Relaxed point defects in SnSiGe6 (P-42m)

Each is one defect in a periodic cell, named by the atoms that it adds and removes. Nearby atoms may have rearranged, and its site needn't be the most stable one. Unless it was free, the lattice is the bulk crystal's, which may come from another functional.

One Sn vacancy (Ge36Si6Sn5, charge +2), loosely relaxed in r2SCAN+rVV10:
47
Lattice="-5.7409 -5.7409 5.7286 -5.7409 5.7409 5.7286 -5.7409 0 -11.4571" pbc="T T T"
Ge -8.611 0.067 -8.573
Ge -9.979 -1.502 -7.207
Ge -7.226 1.545 -7.173
Si -8.633 -2.899 -5.787
Sn -5.733 -0.007 -5.701
Si -8.602 2.913 -5.675
Ge -10.161 -4.424 -4.554
Ge -7.276 -1.534 -4.285
Ge -9.943 1.484 -4.278
Ge -11.484 -2.95 -2.955
Ge -8.586 -0.018 -2.867
Ge -11.376 2.929 -2.913
Ge -5.722 2.859 -2.851
Ge -2.812 0 -2.78
Ge -7.271 -4.246 -1.522
Ge -9.951 -1.565 -1.524
Ge -4.274 -1.476 -1.471
Ge -12.959 1.569 -1.527
Ge -9.944 4.287 -1.466
Ge -15.713 -1.41 -1.407
Ge -7.229 1.496 -1.444
Sn -11.462 -0.018 -0.079
Si -8.607 -2.904 -0.007
Si -8.605 2.883 -0.002
Sn -5.745 0.003 0.067
Ge -9.979 1.494 1.437
Ge -9.948 -4.245 1.504
Ge -7.26 -1.551 1.499
Ge -12.933 -1.48 1.469
Ge -1.562 -1.512 1.504
Ge -4.257 1.577 1.536
Ge -7.261 4.282 1.465
Ge -14.405 0.002 2.759
Ge -11.493 2.859 2.84
Ge -5.72 -2.92 2.916
Ge -8.623 -0.019 2.861
Ge -5.819 2.959 2.933
Ge -9.939 -1.538 4.272
Ge -7.259 1.489 4.266
Ge -7.075 -4.361 4.478
Sn -11.485 -0.011 5.685
Sn -5.742 0.012 5.73
Si -8.618 2.896 5.669
Si -8.583 -2.889 5.787
Ge -7.241 -1.497 7.218
Ge -9.992 1.527 7.174
Ge -8.608 0.063 8.584

One Sn vacancy (Ge36Si6Sn5, charge -2), loosely relaxed in r2SCAN+rVV10:
47
Lattice="-5.7409 -5.7409 5.7286 -5.7409 5.7409 5.7286 -5.7409 0 -11.4571" pbc="T T T"
Ge -9.926 -1.454 -7.266
Ge -7.251 1.512 -7.234
Ge -10.243 4.496 -6.7
Si -8.642 -2.87 -5.78
Sn -5.716 0.012 -5.727
Si -8.633 2.878 -5.746
Ge -10.253 -4.447 -4.772
Ge -7.257 -1.517 -4.292
Ge -9.956 1.489 -4.264
Ge -11.47 -2.974 -3.011
Ge -11.513 2.975 -3.037
Ge -8.603 -0.023 -2.848
Ge -14.475 -0.038 -2.723
Ge -2.736 0.023 -2.673
Ge -12.995 1.576 -1.557
Ge -7.307 -4.275 -1.546
Ge -9.994 -1.574 -1.515
Ge -9.994 4.252 -1.534
Ge -4.246 -1.526 -1.447
Ge -7.226 1.486 -1.426
Sn -11.509 0.004 -0.091
Si -8.607 -2.896 0
Si -8.608 2.903 -0.002
Sn -5.706 0.004 0.083
Ge -12.973 -1.526 1.435
Ge -9.984 1.481 1.419
Ge -9.909 -4.279 1.543
Ge -7.215 -1.575 1.515
Ge -7.223 4.255 1.528
Ge -4.224 1.577 1.553
Ge -14.479 0.023 2.669
Ge -2.74 -0.043 2.716
Ge -8.613 -0.025 2.843
Ge -11.496 2.863 2.848
Ge -11.465 -2.875 2.872
Ge -5.744 -2.978 3.01
Ge -5.707 2.976 3.027
Ge -9.957 -1.519 4.287
Ge -7.257 1.489 4.254
Ge -6.961 -4.453 4.785
Sn -11.501 0.01 5.716
Sn -5.738 -0.013 5.726
Si -8.589 2.875 5.734
Si -8.575 -2.868 5.782
Ge -6.981 4.493 6.691
Ge -9.967 1.511 7.227
Ge -7.289 -1.45 7.264

One Sn vacancy (Ge36Si6Sn5, charge -4), loosely relaxed in r2SCAN+rVV10:
47
Lattice="-5.7409 -5.7409 5.7286 -5.7409 5.7409 5.7286 -5.7409 0 -11.4571" pbc="T T T"
Ge -8.484 -0.047 -8.703
Ge -9.934 -1.489 -7.24
Ge -7.292 1.552 -7.209
Ge -10.381 4.605 -6.778
Si -8.721 2.955 -5.769
Si -8.719 -2.955 -5.704
Sn -5.771 0.01 -5.743
Ge -10.342 -4.571 -4.641
Ge -7.275 -1.545 -4.29
Ge -9.987 1.517 -4.258
Ge -11.449 -2.966 -2.976
Ge -11.547 2.971 -2.983
Ge -5.742 -2.867 -2.861
Ge -8.615 -0.018 -2.867
Ge -2.746 0.058 -2.754
Ge -7.264 -4.273 -1.498
Ge -10.001 -1.547 -1.5
Ge -4.192 -1.503 -1.466
Ge -13.017 1.554 -1.524
Ge -9.992 4.236 -1.506
Ge -7.229 1.477 -1.444
Sn -11.521 -0.002 -0.059
Si -8.608 -2.878 0
Si -8.61 2.886 -0.003
Sn -5.695 -0.005 0.053
Ge -9.988 1.478 1.44
Ge -9.949 -4.276 1.496
Ge -7.209 -1.55 1.498
Ge -13.027 -1.5 1.46
Ge -4.199 1.551 1.519
Ge -7.226 4.234 1.5
Ge -14.469 0.062 2.752
Ge -11.477 -2.868 2.855
Ge -8.601 -0.02 2.858
Ge -5.764 -2.975 2.973
Ge -5.674 2.965 2.972
Ge -9.936 -1.549 4.284
Ge -7.232 1.516 4.251
Ge -6.864 -4.587 4.648
Si -8.494 -2.961 5.7
Sn -11.446 0.004 5.734
Sn -5.74 -0.021 5.726
Si -8.502 2.952 5.76
Ge -6.844 4.609 6.765
Ge -7.281 -1.489 7.235
Ge -9.922 1.543 7.201
Ge -8.732 -0.052 8.702

One Sn vacancy (Ge36Si6Sn5, charge -1, atomic moments summing to 0.6 μB), loosely relaxed in r2SCAN+rVV10:
47
Lattice="-5.7409 -5.7409 5.7286 -5.7409 5.7409 5.7286 -5.7409 0 -11.4571" pbc="T T T"
Ge -7.232 1.513 -7.219
Ge -10.248 4.447 -6.73
Si -8.65 -2.871 -5.809
Si -8.63 2.867 -5.758
Sn -5.709 0 -5.731
Ge -10.263 -4.391 -4.679
Ge -7.264 -1.53 -4.3
Ge -9.938 1.471 -4.276
Ge -11.496 -2.928 -2.975
Ge -11.457 2.92 -2.979
Ge -8.596 -0.031 -2.855
Ge -14.481 -0.036 -2.734
Ge -2.729 0.033 -2.689
Ge -13.007 1.551 -1.555
Ge -7.305 -4.274 -1.543
Ge -9.99 -1.557 -1.508
Ge -4.234 -1.518 -1.465
Ge -9.97 4.242 -1.509
Ge -7.215 1.477 -1.431
Sn -11.516 -0.002 -0.074
Si -8.616 -2.899 -0.008
Si -8.593 2.89 0.004
Sn -5.691 -0.003 0.069
Ge -12.981 -1.535 1.431
Ge -9.988 1.487 1.422
Ge -9.92 -4.276 1.533
Ge -7.233 -1.549 1.484
Ge -4.213 1.578 1.521
Ge -7.22 4.249 1.533
Ge -14.471 0.005 2.687
Ge -2.744 -0.003 2.738
Ge -8.621 -0.02 2.843
Ge -11.493 2.862 2.845
Ge -11.467 -2.875 2.872
Ge -5.75 -2.926 2.96
Ge -5.699 2.952 3
Ge -4.194 -1.451 4.175
Ge -7.245 1.484 4.242
Ge -9.975 -1.501 4.281
Ge -6.958 -4.366 4.725
Sn -11.509 0.015 5.724
Sn -5.742 -0.019 5.727
Si -8.583 2.864 5.708
Si -8.585 -2.842 5.762
Ge -7.007 4.385 6.843
Ge -9.98 1.517 7.231
Ge -7.306 -1.444 7.257

One Sn vacancy (Ge36Si6Sn5, charge -3, atomic moments summing to 0.6 μB), loosely relaxed in r2SCAN+rVV10:
47
Lattice="-5.7409 -5.7409 5.7286 -5.7409 5.7409 5.7286 -5.7409 0 -11.4571" pbc="T T T"
Ge -9.929 -1.466 -7.253
Ge -7.265 1.525 -7.224
Ge -10.3 4.542 -6.738
Si -8.672 2.909 -5.763
Si -8.672 -2.903 -5.747
Sn -5.738 0.011 -5.734
Ge -10.29 -4.489 -4.715
Ge -7.262 -1.526 -4.291
Ge -9.968 1.501 -4.262
Ge -11.46 -2.967 -2.994
Ge -11.528 2.972 -3.013
Ge -5.747 -2.872 -2.869
Ge -8.608 -0.021 -2.854
Ge -14.472 -0.048 -2.739
Ge -2.738 0.036 -2.708
Ge -7.289 -4.277 -1.526
Ge -10 -1.56 -1.506
Ge -4.218 -1.518 -1.453
Ge -13.003 1.566 -1.544
Ge -9.993 4.242 -1.521
Ge -7.225 1.481 -1.434
Sn -11.517 0.003 -0.076
Si -8.607 -2.888 -0.001
Si -8.61 2.893 -0.003
Sn -5.7 -0.001 0.069
Ge -12.999 -1.515 1.443
Ge -9.989 1.48 1.429
Ge -9.924 -4.278 1.522
Ge -7.212 -1.563 1.506
Ge -4.214 1.565 1.538
Ge -7.225 4.241 1.516
Ge -14.477 0.039 2.704
Ge -2.743 -0.048 2.734
Ge -8.609 -0.023 2.849
Ge -11.471 -2.871 2.861
Ge -5.754 -2.973 2.993
Ge -5.692 2.967 3.002
Ge -9.951 -1.53 4.285
Ge -7.248 1.5 4.255
Ge -6.921 -4.502 4.725
Si -8.542 -2.906 5.746
Sn -11.478 0.007 5.726
Sn -5.739 -0.017 5.726
Si -8.551 2.905 5.753
Ge -6.925 4.544 6.725
Ge -7.285 -1.465 7.25
Ge -9.951 1.521 7.218

One Ge vacancy (Ge35Si6Sn6, charge +2), loosely relaxed in r2SCAN+rVV10:
47
Lattice="-5.7409 -5.7409 5.7286 -5.7409 5.7409 5.7286 -5.7409 0 -11.4571" pbc="T T T"
Ge -7.262 1.498 -7.177
Si -8.668 -2.939 -5.871
Sn -5.76 -0.057 -5.727
Si -8.623 2.877 -5.706
Sn -10.46 -4.79 -4.92
Ge -7.319 -1.59 -4.327
Ge -9.956 1.455 -4.303
Ge -11.563 -2.996 -2.983
Ge -11.393 2.904 -2.952
Ge -8.604 -0.061 -2.892
Ge -5.734 2.823 -2.88
Ge -2.834 -0.045 -2.798
Ge -7.319 -4.271 -1.564
Ge -9.981 -1.627 -1.571
Ge -12.976 1.54 -1.58
Ge -4.297 -1.506 -1.48
Ge -7.247 1.467 -1.479
Ge -9.96 4.225 -1.467
Ge -15.754 -1.329 -1.287
Sn -11.497 -0.061 -0.131
Si -8.642 -2.939 -0.034
Sn -5.765 -0.007 0.05
Si -8.609 2.839 -0.01
Ge -12.939 -1.536 1.432
Ge -10 1.45 1.411
Ge -9.964 -4.297 1.485
Ge -7.294 -1.567 1.459
Ge -1.527 -1.478 1.458
Ge -4.295 1.585 1.538
Ge -7.26 4.245 1.46
Ge -14.418 -0.08 2.749
Ge -8.65 -0.046 2.84
Ge -2.891 0.046 2.839
Ge -11.521 2.821 2.807
Ge -5.764 -2.928 2.873
Ge -5.807 2.983 2.977
Ge -4.267 -1.517 4.199
Ge -7.282 1.477 4.242
Ge -9.985 -1.549 4.25
Ge -7.153 -4.326 4.441
Sn -11.526 -0.018 5.661
Sn -5.764 -0.014 5.702
Si -8.625 2.878 5.667
Si -8.644 -2.883 5.769
Ge -7.282 -1.506 7.188
Ge -10.018 1.507 7.156
Ge -8.658 0.026 8.57

One Ge vacancy (Ge35Si6Sn6, charge -2), relaxed in r2SCAN+rVV10:
47
Lattice="-5.7409 -5.7409 5.7286 -5.7409 5.7409 5.7286 -5.7409 0 -11.4571" pbc="T T T"
Ge -6.997 -1.257 -10.117
Ge -8.577 -0.021 -8.624
Ge -7.293 1.502 -7.182
Si -8.783 -3.036 -5.843
Sn -5.768 -0.054 -5.735
Si -8.631 2.869 -5.724
Sn -10.703 -4.966 -5.044
Ge -7.358 -1.625 -4.357
Ge -9.989 1.485 -4.269
Ge -11.572 -3.081 -3.062
Ge -8.64 -0.077 -2.9
Ge -5.743 2.825 -2.877
Ge -11.501 2.883 -2.906
Ge -2.771 0.013 -2.756
Ge -7.356 -4.323 -1.575
Ge -10.058 -1.643 -1.595
Ge -4.242 -1.522 -1.471
Ge -7.254 1.442 -1.469
Ge -13.001 1.499 -1.55
Ge -9.972 4.184 -1.468
Ge -15.77 -1.263 -1.21
Si -8.658 -2.919 -0.057
Sn -11.525 -0.069 -0.088
Sn -5.713 0.014 0.04
Si -8.61 2.839 0.017
Ge -7.279 -1.525 1.417
Ge -10.023 1.45 1.42
Ge -9.961 -4.3 1.492
Ge -12.986 -1.549 1.471
Ge -4.222 1.568 1.527
Ge -7.227 4.238 1.492
Ge -14.539 -0.068 2.683
Ge -8.633 -0.011 2.845
Ge -11.537 2.843 2.833
Ge -5.805 -2.893 2.852
Ge -5.721 2.982 2.994
Ge -4.256 -1.502 4.176
Ge -9.998 -1.526 4.25
Ge -7.252 1.513 4.271
Ge -7.024 -4.311 4.498
Si -8.606 -2.88 5.697
Sn -11.504 0.013 5.687
Sn -5.742 -0.026 5.709
Si -8.524 2.961 5.754
Ge -7.288 -1.506 7.176
Ge -9.979 1.538 7.168
Ge -8.648 -0.029 8.576

One Ge vacancy (Ge35Si6Sn6, charge -4), loosely relaxed in r2SCAN+rVV10:
47
Lattice="-5.7409 -5.7409 5.7286 -5.7409 5.7409 5.7286 -5.7409 0 -11.4571" pbc="T T T"
Ge -8.564 0.004 -8.588
Ge -9.947 -1.506 -7.196
Ge -7.182 1.51 -7.171
Ge -9.978 4.231 -7.156
Sn -5.615 -0.093 -5.831
Si -8.637 -2.907 -5.689
Sn -11.476 -0.013 -5.731
Si -8.541 2.902 -5.689
Sn -11.362 -5.639 -5.64
Ge -7.199 -1.48 -4.308
Ge -9.969 1.509 -4.276
Ge -12.91 4.247 -4.277
Ge -12.964 -1.528 -4.244
Ge -9.644 -4.439 -4.012
Ge -11.386 -2.944 -2.925
Ge -14.334 0.003 -2.85
Ge -8.613 -0.02 -2.863
Ge -2.895 0.003 -2.872
Ge -5.842 -2.942 -2.811
Ge -11.39 2.93 -2.804
Ge -7.582 -4.434 -1.712
Ge -9.631 4.458 -1.749
Ge -4.261 -1.536 -1.483
Ge -12.94 1.527 -1.452
Ge -7.255 1.51 -1.453
Ge -10.023 -1.486 -1.424
Si -8.585 -2.905 -0.035
Sn -5.748 -0.013 -0.003
Si -8.684 2.905 -0.04
Sn -11.605 -0.094 0.096
Ge -10.04 1.51 1.44
Ge -7.25 4.24 1.427
Ge -10.023 -4.216 1.45
Ge -7.273 -1.503 1.469
Ge -4.235 1.49 1.467
Ge -13.332 -1.284 1.742
Ge -11.58 -2.812 2.795
Ge -5.741 -2.864 2.864
Ge -8.662 0.004 2.86
Ge -5.744 2.886 2.861
Ge -7.225 -4.264 4.294
Ge -10.055 -1.503 4.272
Ge -7.249 1.492 4.259
Sn -11.599 0.1 5.631
Si -8.624 -2.859 5.722
Si -8.6 2.882 5.739
Ge -9.999 1.473 7.165

One Ge vacancy (Ge35Si6Sn6, charge +1, atomic moments summing to 0.6 μB), loosely relaxed in r2SCAN+rVV10:
47
Lattice="-5.7409 -5.7409 5.7286 -5.7409 5.7409 5.7286 -5.7409 0 -11.4571" pbc="T T T"
Ge -7.262 1.506 -7.188
Si -8.668 -2.942 -5.882
Sn -5.764 -0.054 -5.735
Si -8.61 2.88 -5.725
Sn -10.438 -4.814 -4.931
Ge -7.323 -1.594 -4.332
Ge -9.953 1.466 -4.314
Ge -11.553 -3.024 -3.022
Ge -11.41 2.919 -2.976
Ge -8.619 -0.062 -2.896
Ge -5.732 2.819 -2.876
Ge -2.835 -0.038 -2.789
Ge -7.324 -4.284 -1.564
Ge -10.006 -1.63 -1.582
Ge -12.974 1.538 -1.593
Ge -4.307 -1.514 -1.488
Ge -7.249 1.451 -1.471
Ge -9.965 4.221 -1.475
Ge -15.751 -1.27 -1.227
Sn -11.5 -0.053 -0.124
Si -8.65 -2.936 -0.042
Si -8.611 2.839 -0.007
Sn -5.757 -0.01 0.065
Ge -12.936 -1.548 1.438
Ge -1.528 -1.422 1.41
Ge -10.005 1.448 1.409
Ge -9.964 -4.301 1.485
Ge -7.29 -1.577 1.465
Ge -4.302 1.597 1.537
Ge -7.255 4.246 1.473
Ge -14.421 -0.084 2.736
Ge -8.642 -0.034 2.84
Ge -2.898 0.051 2.837
Ge -11.528 2.823 2.81
Ge -5.781 -2.958 2.898
Ge -5.781 3.008 3.004
Ge -4.274 -1.518 4.193
Ge -7.271 1.489 4.247
Ge -9.981 -1.545 4.251
Ge -7.146 -4.383 4.512
Sn -11.522 -0.017 5.665
Sn -5.762 -0.016 5.707
Si -8.629 2.888 5.669
Si -8.641 -2.885 5.757
Ge -7.282 -1.509 7.183
Ge -10.009 1.507 7.167
Ge -8.645 0.005 8.567

One Ge vacancy (Ge35Si6Sn6, charge -1, atomic moments summing to 0.6 μB), loosely relaxed in r2SCAN+rVV10:
47
Lattice="-5.7409 -5.7409 5.7286 -5.7409 5.7409 5.7286 -5.7409 0 -11.4571" pbc="T T T"
Ge -7.086 -1.284 -10.105
Ge -7.287 1.507 -7.182
Si -8.736 -3.007 -5.857
Sn -5.778 -0.057 -5.735
Si -8.622 2.875 -5.73
Sn -10.634 -4.947 -5.011
Ge -7.35 -1.619 -4.34
Ge -9.974 1.482 -4.287
Ge -11.567 -3.075 -3.058
Ge -8.64 -0.073 -2.894
Ge -5.741 2.823 -2.877
Ge -11.467 2.901 -2.934
Ge -2.795 -0.009 -2.767
Ge -7.347 -4.306 -1.572
Ge -10.052 -1.642 -1.592
Ge -12.989 1.51 -1.569
Ge -4.269 -1.517 -1.477
Ge -7.255 1.442 -1.469
Ge -9.974 4.202 -1.47
Ge -15.757 -1.253 -1.206
Si -8.662 -2.926 -0.053
Sn -11.514 -0.06 -0.097
Si -8.609 2.841 0.009
Sn -5.733 0.006 0.053
Ge -7.281 -1.552 1.441
Ge -10.015 1.448 1.418
Ge -9.964 -4.307 1.492
Ge -12.965 -1.553 1.455
Ge -4.254 1.578 1.528
Ge -7.232 4.243 1.486
Ge -14.491 -0.075 2.699
Ge -8.634 -0.018 2.845
Ge -2.863 0.008 2.837
Ge -11.53 2.837 2.829
Ge -5.785 -2.929 2.872
Ge -5.73 2.998 3.001
Ge -4.265 -1.51 4.189
Ge -9.994 -1.533 4.252
Ge -7.252 1.509 4.257
Ge -7.081 -4.34 4.51
Si -8.622 -2.877 5.72
Sn -11.509 0.009 5.679
Sn -5.751 -0.019 5.71
Si -8.552 2.949 5.718
Ge -7.282 -1.509 7.178
Ge -9.969 1.533 7.163
Ge -8.641 -0.025 8.569

One Ge vacancy (Ge35Si6Sn6, charge -3, atomic moments summing to 0.6 μB), loosely relaxed in r2SCAN+rVV10:
47
Lattice="-5.7409 -5.7409 5.7286 -5.7409 5.7409 5.7286 -5.7409 0 -11.4571" pbc="T T T"
Ge -7.329 1.494 -7.225
Ge -10.289 4.502 -6.815
Si -8.683 -2.914 -5.843
Sn -5.767 -0.017 -5.766
Si -8.706 2.874 -5.767
Sn -10.439 -4.656 -4.812
Ge -7.297 -1.563 -4.332
Ge -10.003 1.47 -4.279
Ge -11.574 -2.965 -2.979
Ge -11.55 2.915 -3.009
Ge -8.645 -0.063 -2.889
Ge -5.751 2.817 -2.893
Ge -2.769 0.001 -2.757
Ge -13.016 1.517 -1.582
Ge -7.316 -4.311 -1.54
Ge -10.047 -1.589 -1.533
Ge -4.239 -1.547 -1.477
Ge -7.26 1.441 -1.468
Ge -10.018 4.168 -1.504
Sn -11.554 -0.032 -0.079
Si -8.645 -2.914 -0.036
Sn -5.72 -0.017 0.029
Si -8.639 2.833 -0.005
Ge -13.012 -1.573 1.435
Ge -7.253 -1.56 1.447
Ge -10.023 1.44 1.424
Ge -9.951 -4.311 1.485
Ge -4.228 1.543 1.493
Ge -7.251 4.202 1.482
Ge -14.469 -0.07 2.745
Ge -2.779 -0.064 2.709
Ge -8.637 -0.047 2.832
Ge -11.522 2.841 2.834
Ge -5.802 -2.957 2.914
Ge -5.724 2.928 2.96
Ge -4.226 -1.477 4.142
Ge -9.994 -1.553 4.25
Ge -7.27 1.476 4.243
Ge -6.963 -4.469 4.602
Si -8.578 -2.924 5.686
Sn -11.5 -0.019 5.707
Sn -5.755 -0.048 5.699
Si -8.562 2.891 5.743
Ge -6.926 4.51 6.77
Ge -7.336 -1.48 7.197
Ge -9.986 1.506 7.185
Ge -8.752 -0.067 8.662

One Si vacancy (Ge36Si5Sn6, charge +2), loosely relaxed in r2SCAN+rVV10:
47
Lattice="-5.7409 -5.7409 5.7286 -5.7409 5.7409 5.7286 -5.7409 0 -11.4571" pbc="T T T"
Ge -8.536 -0.033 -8.663
Ge -9.618 -1.831 -7.34
Ge -7.254 1.442 -7.133
Sn -11.265 -0.253 -5.822
Sn -11.201 -5.465 -5.72
Si -8.614 2.885 -5.729
Sn -5.937 -0.239 -5.645
Ge -12.804 4.385 -4.385
Ge -12.911 -1.544 -4.28
Ge -9.969 1.445 -4.32
Ge -4.343 1.387 -4.268
Ge -9.678 -3.922 -4.087
Ge -7.595 -1.823 -4.135
Ge -11.486 2.871 -2.973
Ge -2.844 0.007 -2.858
Ge -11.484 -2.862 -2.758
Ge -5.738 -2.871 -2.781
Ge -8.676 -0.033 -2.805
Ge -13.319 1.839 -1.629
Ge -15.703 -1.455 -1.473
Ge -4.184 -1.479 -1.45
Ge -7.24 1.518 -1.48
Ge -10.054 4.187 -1.45
Ge -7.274 -4.168 -1.358
Ge -10.161 -1.345 -1.348
Si -8.767 -2.845 0.039
Sn -5.738 -0.011 -0.005
Sn -11.765 0.28 -0.013
Si -8.638 2.845 0.014
Ge -7.295 -1.478 1.442
Ge -13.007 -1.449 1.47
Ge -10.031 1.52 1.496
Ge -4.234 1.516 1.476
Ge -7.262 4.207 1.487
Ge -11.492 -2.871 2.827
Ge -5.744 -2.873 2.769
Ge -8.633 0.004 2.856
Ge -5.731 2.863 2.895
Ge -14.334 -0.018 2.979
Ge -7.189 -4.216 4.233
Ge -9.96 -1.532 4.241
Ge -7.132 1.377 4.266
Si -8.585 -2.892 5.712
Sn -11.485 -0.07 5.726
Si -8.451 2.888 5.681
Ge -9.943 1.568 7.086
Ge -8.635 -0.025 8.473

One Si vacancy (Ge36Si5Sn6, charge -2), loosely relaxed in r2SCAN+rVV10:
47
Lattice="-5.7409 -5.7409 5.7286 -5.7409 5.7409 5.7286 -5.7409 0 -11.4571" pbc="T T T"
Ge -8.632 -0.097 -8.558
Ge -7.273 1.451 -7.17
Ge -9.762 -1.861 -7.134
Sn -11.332 -0.159 -5.805
Sn -11.33 -5.562 -5.678
Sn -5.89 -0.162 -5.673
Si -8.614 2.882 -5.729
Ge -9.771 -3.863 -4.326
Ge -7.456 -1.854 -4.317
Ge -9.954 1.45 -4.296
Ge -4.312 1.422 -4.294
Ge -12.875 4.309 -4.302
Ge -12.958 -1.471 -4.243
Ge -8.589 -0.094 -2.906
Ge -2.871 0 -2.859
Ge -11.465 2.83 -2.903
Ge -11.502 -2.892 -2.827
Ge -5.746 -2.854 -2.834
Ge -14.302 0.098 -2.834
Ge -4.212 -1.515 -1.451
Ge -15.695 -1.435 -1.455
Ge -7.257 1.484 -1.496
Ge -10.007 4.26 -1.497
Ge -7.245 -4.239 -1.435
Ge -10.081 -1.431 -1.423
Ge -13.208 1.885 -1.389
Sn -11.63 0.179 -0.062
Si -8.695 -2.877 -0.005
Sn -5.742 0.004 -0.005
Si -8.629 2.875 -0.013
Ge -7.269 -1.516 1.448
Ge -13.007 -1.432 1.448
Ge -10.01 1.507 1.477
Ge -4.221 1.48 1.489
Ge -7.234 4.217 1.476
Ge -11.506 -2.864 2.82
Ge -5.735 -2.85 2.83
Ge -14.398 0.099 2.832
Ge -8.611 0.002 2.855
Ge -5.716 2.875 2.899
Ge -7.212 -4.231 4.244
Ge -9.983 -1.528 4.248
Ge -7.173 1.429 4.29
Si -8.593 -2.868 5.74
Sn -11.477 -0.02 5.725
Si -8.528 2.869 5.734
Ge -9.974 1.501 7.165

One Si vacancy (Ge36Si5Sn6, charge -4), loosely relaxed in r2SCAN+rVV10:
47
Lattice="-5.7409 -5.7409 5.7286 -5.7409 5.7409 5.7286 -5.7409 0 -11.4571" pbc="T T T"
Ge -8.653 -0.041 -8.534
Ge -7.208 1.504 -7.214
Ge -9.697 -1.753 -6.998
Sn -11.369 -0.079 -5.82
Si -8.612 2.855 -5.729
Sn -11.38 -5.676 -5.633
Sn -5.844 -0.077 -5.649
Ge -9.651 -3.984 -4.532
Ge -7.519 -1.734 -4.456
Ge -12.926 -1.483 -4.264
Ge -10.012 1.502 -4.247
Ge -12.943 4.265 -4.248
Ge -11.39 -2.958 -2.954
Ge -5.812 -2.799 -2.932
Ge -8.568 -0.036 -2.92
Ge -5.746 2.872 -2.874
Ge -14.263 0.034 -2.812
Ge -2.863 0.013 -2.847
Ge -11.575 2.78 -2.783
Ge -7.257 -4.247 -1.494
Ge -15.716 -1.477 -1.465
Ge -10.02 -1.477 -1.484
Ge -4.246 -1.523 -1.476
Ge -7.266 1.503 -1.468
Ge -10.033 4.251 -1.473
Ge -13.321 1.762 -1.205
Sn -11.585 0.069 -0.107
Si -8.631 -2.857 -0.018
Sn -5.739 0.008 -0.002
Si -8.645 2.878 -0.004
Ge -9.997 -4.263 1.44
Ge -10.042 1.49 1.444
Ge -12.987 -1.472 1.459
Ge -7.234 -1.518 1.474
Ge -4.21 1.499 1.468
Ge -7.247 4.239 1.461
Ge -14.442 0.037 2.808
Ge -8.619 0.014 2.848
Ge -5.671 -2.804 2.924
Ge -5.736 2.87 2.865
Ge -7.182 -4.25 4.28
Ge -9.974 -1.504 4.264
Ge -7.223 1.48 4.287
Si -8.578 -2.862 5.733
Sn -11.484 0.015 5.724
Si -8.594 2.881 5.747
Ge -9.968 1.485 7.218

One Si vacancy (Ge36Si5Sn6, charge +1, atomic moments summing to 0.6 μB), loosely relaxed in r2SCAN+rVV10:
47
Lattice="-5.7409 -5.7409 5.7286 -5.7409 5.7409 5.7286 -5.7409 0 -11.4571" pbc="T T T"
Ge -8.534 -0.024 -8.665
Ge -9.634 -1.821 -7.356
Ge -7.248 1.441 -7.138
Sn -11.259 -0.256 -5.822
Sn -11.209 -5.465 -5.72
Si -8.614 2.884 -5.729
Sn -5.947 -0.245 -5.647
Ge -12.81 4.376 -4.384
Ge -12.914 -1.532 -4.274
Ge -9.974 1.441 -4.318
Ge -4.349 1.384 -4.274
Ge -9.674 -3.904 -4.111
Ge -7.575 -1.812 -4.115
Ge -11.487 2.868 -2.968
Ge -2.853 0.004 -2.853
Ge -5.759 2.869 -2.907
Ge -11.483 -2.864 -2.765
Ge -5.755 -2.879 -2.771
Ge -8.68 -0.026 -2.801
Ge -13.314 1.85 -1.611
Ge -15.692 -1.448 -1.473
Ge -7.244 1.511 -1.474
Ge -10.05 4.2 -1.459
Ge -7.27 -4.209 -1.359
Ge -4.19 -1.493 -1.442
Ge -10.157 -1.354 -1.347
Si -8.754 -2.856 0.032
Sn -5.739 -0.005 -0.004
Sn -11.758 0.28 -0.009
Si -8.637 2.857 0.016
Ge -7.289 -1.492 1.438
Ge -13.016 -1.444 1.471
Ge -10.032 1.527 1.497
Ge -4.233 1.509 1.469
Ge -7.253 4.212 1.491
Ge -5.726 -2.883 2.763
Ge -8.626 0.002 2.852
Ge -5.723 2.867 2.898
Ge -14.354 0.008 2.96
Ge -7.189 -4.211 4.233
Ge -9.97 -1.533 4.234
Ge -7.127 1.378 4.269
Si -8.587 -2.88 5.71
Sn -11.484 -0.065 5.723
Si -8.465 2.877 5.691
Ge -9.951 1.524 7.084
Ge -8.613 0.004 8.494

One Si vacancy (Ge36Si5Sn6, charge -1, atomic moments summing to 0.6 μB), loosely relaxed in r2SCAN+rVV10:
47
Lattice="-5.7409 -5.7409 5.7286 -5.7409 5.7409 5.7286 -5.7409 0 -11.4571" pbc="T T T"
Ge -9.716 -1.814 -7.264
Ge -7.262 1.448 -7.159
Sn -11.295 -0.199 -5.81
Sn -11.269 -5.519 -5.7
Sn -5.924 -0.205 -5.667
Si -8.614 2.884 -5.73
Ge -12.934 -1.497 -4.257
Ge -9.961 1.448 -4.304
Ge -4.332 1.399 -4.287
Ge -12.846 4.339 -4.342
Ge -9.721 -3.877 -4.219
Ge -7.506 -1.816 -4.198
Ge -2.864 0.001 -2.851
Ge -14.304 0.063 -2.886
Ge -11.476 2.845 -2.937
Ge -11.493 -2.877 -2.794
Ge -5.762 -2.881 -2.794
Ge -8.634 -0.051 -2.845
Ge -15.685 -1.439 -1.47
Ge -7.251 1.5 -1.477
Ge -13.257 1.879 -1.487
Ge -10.03 4.231 -1.482
Ge -7.26 -4.255 -1.397
Ge -4.208 -1.512 -1.445
Ge -10.114 -1.397 -1.382
Si -8.717 -2.875 0.008
Sn -5.742 0.002 -0.004
Sn -11.691 0.223 -0.035
Si -8.635 2.873 0.005
Ge -7.276 -1.513 1.439
Ge -13.018 -1.437 1.462
Ge -10.024 1.516 1.484
Ge -4.229 1.499 1.469
Ge -7.239 4.218 1.486
Ge -11.505 -2.869 2.818
Ge -5.72 -2.878 2.786
Ge -8.617 0 2.849
Ge -2.847 -0.05 2.836
Ge -14.392 0.06 2.889
Ge -5.719 2.871 2.901
Ge -7.196 -4.22 4.241
Ge -9.979 -1.531 4.237
Ge -7.153 1.404 4.282
Si -8.587 -2.867 5.722
Sn -11.477 -0.041 5.724
Si -8.504 2.869 5.718
Ge -9.957 1.484 7.127
